Relaxed structures: F-43m ZnS(110) on C2/c SrGeO3(100)

4 cells of ZnS(110) on 1 of SrGeO3(100), with [1-10] along [010]; the film is strained by +4.8% and −4.8% in the plane and −0.5% along its normal. The learned potential PET-MAD placed the film on the substrate, for up to three pairs of terminations. DFT then relaxed up to 6 Å on each side of the interface, with the rest of the substrate held and the rest of the film rigid, and the same atoms of each slab alone.

The interface (24 Ge, 72 O, 40 S, 24 Sr and 40 Zn atoms), relaxed in r2SCAN+rVV10:
200
Lattice="7.2284 0 0 0 11.2582 0 0 0 56" pbc="T T F"
Sr 5.735 3.284 7.264
O 6.209 7.756 7.333
O 0.737 2.328 7.376
Ge 6.941 6.696 8.408
Ge 0.434 1.014 8.46
O 5.816 1.123 8.514
O 6.642 4.966 8.487
O 1.501 6.646 8.614
O 0.685 10.607 8.598
Sr 5.519 9.557 8.956
O 4.095 3.084 9.175
Sr 1.817 4.088 9.168
O 3.381 8.705 9.623
Ge 4.766 1.653 9.89
Ge 2.535 7.274 9.945
O 1.139 1.7 9.988
O 6.236 7.218 10.001
O 4.08 0.232 10.514
O 3.184 5.782 10.537
Sr 1.911 10.42 10.891
Sr 5.418 4.932 11.005
O 5.788 2.248 11.247
O 1.482 7.774 11.344
O 6.581 9.579 11.428
Ge 0.349 2.269 11.493
O 0.69 3.957 11.462
Ge 6.931 7.9 11.498
O 0.702 1.06 12.641
O 6.527 6.689 12.641
Sr 1.807 5.605 12.895
Sr 5.421 11.234 12.895
O 4.316 4.521 13.149
O 2.913 10.15 13.149
Ge 3.966 3.291 14.291
Ge 3.263 8.92 14.291
O 4.291 1.602 14.354
O 2.172 3.377 14.445
O 2.937 7.231 14.354
O 5.057 9.006 14.445
Sr 1.773 0.714 14.814
Sr 5.456 6.343 14.814
O 0.438 5.376 15.213
O 6.79 11.005 15.213
Ge 1.121 3.921 15.807
O 4.713 3.921 15.807
O 2.515 9.55 15.807
Ge 6.107 9.55 15.807
O 0.438 2.466 16.401
O 6.79 8.095 16.401
Sr 5.456 1.499 16.8
Sr 1.773 7.128 16.8
O 2.172 4.465 17.169
O 5.057 10.095 17.169
O 2.937 0.611 17.261
Ge 3.966 4.551 17.324
O 4.291 6.24 17.261
Ge 3.263 10.18 17.324
O 4.316 3.321 18.465
O 2.913 8.951 18.465
Sr 1.807 2.237 18.72
Sr 5.421 7.866 18.72
O 6.527 1.153 18.974
O 0.702 6.782 18.974
Ge 0.352 5.552 20.115
Ge 6.877 11.181 20.115
O 0.677 3.863 20.178
O 6.552 9.492 20.178
O 1.442 0.009 20.27
O 5.786 5.638 20.27
Sr 5.387 2.975 20.639
Sr 1.841 8.604 20.639
O 3.176 2.008 21.038
O 4.052 7.637 21.038
Ge 2.493 0.553 21.632
O 6.129 0.553 21.632
O 1.099 6.182 21.632
Ge 4.736 6.182 21.632
O 4.052 4.728 22.226
O 3.176 10.357 22.226
Sr 1.841 3.76 22.625
Sr 5.387 9.39 22.625
O 1.442 1.097 22.994
O 5.786 6.727 22.994
Ge 6.877 1.183 23.148
O 6.552 2.873 23.085
Ge 0.352 6.813 23.148
O 0.677 8.502 23.085
O 0.702 5.583 24.29
O 6.527 11.212 24.29
Sr 5.421 4.498 24.544
Sr 1.807 10.128 24.544
O 2.908 3.445 24.806
O 4.265 9.04 24.799
O 2.956 0.527 25.919
Ge 3.283 2.202 25.929
Ge 3.952 7.813 25.943
O 4.311 6.134 25.973
O 5.057 2.366 26.147
O 2.157 7.865 26.172
Sr 1.766 5.203 26.424
Sr 5.519 10.971 26.482
O 6.75 4.34 27.018
O 0.484 9.922 26.966
O 2.554 2.787 27.464
O 4.73 8.352 27.474
Ge 1.152 8.464 27.535
Ge 6.093 2.835 27.562
O 6.944 1.407 27.869
O 0.452 7.045 28.217
Sr 5.479 6.035 28.396
Sr 1.786 0.483 28.571
O 4.223 10.872 28.595
O 2.987 5.231 28.698
O 5.018 3.364 28.938
Ge 3.241 3.524 28.937
O 2.251 8.931 28.905
Ge 4.045 9.217 28.893
O 2.393 2.574 30.106
O 4.564 8.109 30.149
Sr 2.05 6.805 30.196
S 0.075 4.938 31.499
S 7.042 10.555 31.454
Zn 1.906 3.451 31.747
Zn 5.185 9.167 31.715
S 3.482 10.729 31.665
S 3.663 4.979 31.816
Zn 5.49 3.73 32.006
Zn 1.666 9.623 32.236
Zn 7.131 0.585 33.383
Zn 7.18 6.242 33.446
S 1.769 7.718 33.508
S 5.421 7.753 33.549
Zn 3.533 0.7 33.56
S 1.691 2.082 33.569
S 5.383 2.095 33.556
Zn 3.645 6.318 33.66
Zn 1.719 3.464 35.421
Zn 5.383 3.477 35.444
S 7.172 4.946 35.396
Zn 5.41 9.112 35.43
S 3.586 10.546 35.438
S 7.198 10.57 35.388
S 3.55 4.894 35.476
Zn 1.766 9.115 35.453
Zn 3.57 0.656 37.307
Zn 7.184 0.656 37.307
S 1.762 2.104 37.306
S 5.377 2.104 37.306
Zn 3.57 6.285 37.307
Zn 7.184 6.285 37.307
S 1.762 7.733 37.306
S 5.377 7.733 37.306
Zn 1.763 3.47 39.196
Zn 5.377 3.47 39.196
S 3.57 4.918 39.196
S 7.184 4.918 39.196
Zn 1.763 9.1 39.196
Zn 5.377 9.1 39.196
S 3.57 10.547 39.196
S 7.184 10.547 39.196
Zn 3.57 0.656 41.086
Zn 7.184 0.656 41.086
S 1.762 2.104 41.085
S 5.377 2.104 41.085
Zn 3.57 6.285 41.086
Zn 7.184 6.285 41.086
S 1.762 7.733 41.085
S 5.377 7.733 41.085
Zn 1.763 3.47 42.975
Zn 5.377 3.47 42.975
S 3.57 4.918 42.974
S 7.184 4.918 42.974
Zn 1.763 9.1 42.975
Zn 5.377 9.1 42.975
S 3.57 10.547 42.974
S 7.184 10.547 42.974
Zn 3.57 0.671 44.823
Zn 7.184 0.671 44.823
Zn 3.57 6.3 44.823
Zn 7.184 6.3 44.823
S 1.762 2.122 44.874
S 5.376 2.122 44.874
S 1.762 7.751 44.874
S 5.376 7.751 44.874
S 3.569 4.915 46.71
S 7.183 4.915 46.71
S 3.569 10.544 46.71
S 7.183 10.544 46.71
Zn 1.763 3.464 46.826
Zn 5.378 3.464 46.826
Zn 1.763 9.093 46.826
Zn 5.378 9.093 46.826
Zn 3.565 1.039 48.137
Zn 7.179 1.039 48.137
Zn 3.565 6.669 48.137
Zn 7.179 6.669 48.137
S 1.759 2.186 48.738
S 5.373 2.186 48.738
S 1.759 7.815 48.738
S 5.373 7.815 48.738

The slab of C2/c SrGeO3(100) alone (24 Ge, 72 O and 24 Sr atoms), relaxed in r2SCAN+rVV10:
120
Lattice="7.2284 0 0 0 11.2582 0 0 0 36" pbc="T T F"
Sr 5.735 3.284 6.545
O 6.209 7.756 6.614
O 0.737 2.328 6.656
Ge 0.434 1.014 7.74
Ge 6.941 6.696 7.689
O 5.816 1.123 7.794
O 6.642 4.966 7.767
O 1.501 6.646 7.894
O 0.685 10.607 7.878
Sr 5.519 9.557 8.236
Sr 1.817 4.088 8.448
O 4.095 3.084 8.455
O 3.381 8.705 8.904
Ge 4.766 1.653 9.171
Ge 2.535 7.274 9.225
O 1.139 1.7 9.268
O 6.236 7.218 9.282
O 4.08 0.232 9.794
O 3.184 5.782 9.817
Sr 1.911 10.42 10.171
Sr 5.418 4.932 10.285
O 5.788 2.248 10.527
O 1.482 7.774 10.624
O 0.69 3.957 10.742
O 6.581 9.579 10.709
Ge 0.349 2.269 10.774
Ge 6.931 7.9 10.778
O 0.702 1.06 11.921
O 6.527 6.689 11.921
Sr 1.807 5.605 12.175
Sr 5.421 11.234 12.175
O 4.316 4.521 12.429
O 2.913 10.15 12.429
O 4.291 1.602 13.634
Ge 3.966 3.291 13.571
O 2.937 7.231 13.634
Ge 3.263 8.92 13.571
O 2.172 3.377 13.726
O 5.057 9.006 13.726
Sr 1.773 0.714 14.094
Sr 5.456 6.343 14.094
O 0.438 5.376 14.494
O 6.79 11.005 14.494
Ge 1.121 3.921 15.088
O 4.713 3.921 15.088
O 2.515 9.55 15.088
Ge 6.107 9.55 15.088
O 0.438 2.466 15.681
O 6.79 8.095 15.681
Sr 5.456 1.499 16.081
Sr 1.773 7.128 16.081
O 2.172 4.465 16.449
O 5.057 10.095 16.449
O 2.937 0.611 16.541
O 4.291 6.24 16.541
Ge 3.966 4.551 16.604
Ge 3.263 10.18 16.604
O 4.316 3.321 17.746
O 2.913 8.951 17.746
Sr 1.807 2.237 18
Sr 5.421 7.866 18
O 6.527 1.153 18.254
O 0.702 6.782 18.254
Ge 0.352 5.552 19.396
Ge 6.877 11.181 19.396
O 0.677 3.863 19.458
O 6.552 9.492 19.458
O 1.442 0.009 19.55
O 5.786 5.638 19.55
Sr 5.387 2.975 19.919
Sr 1.841 8.604 19.919
O 3.176 2.008 20.318
O 4.052 7.637 20.318
Ge 2.493 0.553 20.912
O 6.129 0.553 20.912
O 1.099 6.182 20.912
Ge 4.736 6.182 20.912
O 4.052 4.728 21.506
O 3.176 10.357 21.506
Sr 1.841 3.76 21.905
Sr 5.387 9.39 21.905
O 1.442 1.097 22.274
O 5.786 6.727 22.274
Ge 6.877 1.183 22.428
O 6.552 2.873 22.366
Ge 0.352 6.813 22.428
O 0.677 8.502 22.366
O 0.702 5.583 23.57
O 6.527 11.212 23.57
Sr 5.421 4.498 23.825
Sr 1.807 10.128 23.825
O 2.947 3.414 24.038
O 4.182 9.011 24.027
Ge 3.322 2.206 25.196
Ge 3.911 7.817 25.208
O 2.97 0.524 25.283
O 4.283 6.133 25.26
O 5.099 2.322 25.374
O 2.129 7.807 25.498
Sr 1.799 5.163 25.703
Sr 5.52 10.953 25.817
O 6.788 4.333 26.177
O 0.45 9.874 26.19
O 2.617 2.889 26.689
O 4.721 8.422 26.69
Ge 6.147 2.836 26.77
Ge 1.118 8.452 26.834
O 6.993 1.405 27.097
Sr 5.412 6.022 27.538
O 0.441 7.041 27.584
Sr 1.907 0.537 27.73
O 5.096 3.456 28.09
O 4.319 10.764 28.116
O 3.002 5.143 28.207
O 2.198 8.998 28.179
Ge 4.04 9.099 28.232
Ge 3.309 3.412 28.287
O 4.331 7.781 29.313
O 2.589 2.338 29.36
Sr 2.107 6.833 29.445

The strained slab of F-43m ZnS(110) alone (40 S and 40 Zn atoms), relaxed in r2SCAN+rVV10:
80
Lattice="7.2284 0 0 0 11.2582 0 0 0 30.24" pbc="T T F"
S 3.567 5.004 6.522
S 7.181 5.006 6.524
S 3.57 10.633 6.522
S 7.184 10.635 6.523
Zn 1.759 3.86 7.127
Zn 5.374 3.859 7.126
Zn 1.761 9.488 7.126
Zn 5.377 9.489 7.126
Zn 3.571 0.652 8.433
Zn 7.185 0.653 8.435
Zn 3.57 6.282 8.434
Zn 7.183 6.281 8.438
S 1.764 2.105 8.553
S 5.377 2.106 8.552
S 1.762 7.733 8.552
S 5.376 7.734 8.554
Zn 1.763 3.489 10.436
Zn 5.376 3.49 10.436
S 3.569 4.943 10.388
S 7.185 4.943 10.388
Zn 1.762 9.119 10.436
Zn 5.375 9.119 10.437
S 3.569 10.572 10.388
S 7.183 10.572 10.388
Zn 3.57 0.66 12.287
Zn 7.184 0.66 12.287
S 1.762 2.107 12.286
S 5.376 2.107 12.286
Zn 3.57 6.289 12.287
Zn 7.184 6.289 12.287
S 1.762 7.737 12.286
S 5.376 7.737 12.286
Zn 1.763 3.474 14.176
Zn 5.377 3.474 14.176
S 3.569 4.922 14.175
S 7.183 4.922 14.175
Zn 1.763 9.103 14.176
Zn 5.377 9.103 14.176
S 3.569 10.551 14.175
S 7.183 10.551 14.175
Zn 3.57 0.66 16.065
Zn 7.184 0.66 16.065
S 1.762 2.107 16.065
S 5.376 2.107 16.065
Zn 3.57 6.289 16.065
Zn 7.184 6.289 16.065
S 1.762 7.737 16.065
S 5.376 7.737 16.065
Zn 1.763 3.474 17.954
Zn 5.377 3.474 17.954
S 3.569 4.922 17.954
S 7.183 4.922 17.954
Zn 1.763 9.103 17.954
Zn 5.377 9.103 17.954
S 3.569 10.551 17.954
S 7.183 10.551 17.954
Zn 3.57 0.674 19.803
Zn 7.184 0.674 19.803
Zn 3.57 6.304 19.803
Zn 7.184 6.304 19.803
S 1.761 2.126 19.854
S 5.376 2.126 19.854
S 1.761 7.755 19.854
S 5.376 7.755 19.854
S 3.568 4.919 21.69
S 7.183 4.919 21.69
S 3.568 10.548 21.69
S 7.183 10.548 21.69
Zn 1.763 3.468 21.806
Zn 5.377 3.468 21.806
Zn 1.763 9.097 21.806
Zn 5.377 9.097 21.806
Zn 3.564 1.043 23.117
Zn 7.179 1.043 23.117
Zn 3.564 6.672 23.117
Zn 7.179 6.672 23.117
S 1.758 2.189 23.718
S 5.372 2.189 23.718
S 1.758 7.818 23.718
S 5.372 7.818 23.718
